Computed properties of BeAg2Cl4 (I-42m)

This crystal was built from BeCu2Cl4 (I-42m; itself a constructed crystal) by replacing Cu by Ag.

The geometry is from PBEsol (GPAW, 550 eV cutoff) under symmetry constraints. Single-point runs followed with the hybrid HSE06 (Quantum ESPRESSO). Values from the machine-learned potential PET-OMAD-S follow a separate relaxation.

Computing times, on virtual CPUs of a shared Intel Xeon server
Method | k-points | One run
PBEsol (GPAW) | 6×6×6 | 1.8 min on 2 CPUs
r2SCAN (VASP) | 6×6×6 | not given
HSE06 (Quantum ESPRESSO) | 4×4×4 | not given
M06-SX (VASP) | 3×3×3 | not given
PET-OMAD-S | n/a | under 1 s on 1 CPU
One run is the wall time to compute the 7-atom cell from scratch, at fixed geometry with those k-points, plus any analysis of its bands, orbitals and charges, which differs between methods. Semilocal runs correct the energies, forces and stresses of M06-SX (VASP) for a coarse k-mesh, and a single run's time leaves them out.

The crystal is tetragonal (I-42m). Its primitive cell in POSCAR format:
BeAg2Cl4
1.0
-2.9678 2.9678 4.9104
2.9678 -2.9678 4.9104
2.9678 2.9678 -4.9104
Be Cl Ag
1 4 2
Direct
0 0 0
0.9035 0.3144 0
0.6856 0.6856 0.5891
0.3144 0.9035 0
0.0965 0.0965 0.4109
0.25 0.75 0.5
0.75 0.25 0.5

Be has 4 Cl at 2.03 Å; Ag has 4 Cl at 2.54 Å.

Band gap (eV): PBEsol gives 2.68, HSE06 gives 4.24
Formation energy (eV/atom): PBEsol gives −0.874, PET-OMAD-S gives −0.870
Volume per atom (Å³): PBEsol gives 24.71, PET-OMAD-S gives 24.73
Bulk modulus (GPa): PBEsol gives 20, PET-OMAD-S gives 20
Harmonic-mean electron mass (m_e): PBEsol gives 0.379
Shear modulus (GPa): PBEsol gives 4, PET-OMAD-S gives 3

In PBEsol the gap is direct; the valence edge is mainly Ag d and Cl p; the conduction edge is mainly Ag s and Cl s. The tight-binding model GFN1-xTB disagrees on the harmonic-mean electron mass, giving 0.746 m_e.

At 0 K, PBEsol finds no imaginary vibration at the zone centre, though PBEsol in the program VASP finds a vibration that is very soft or unstable.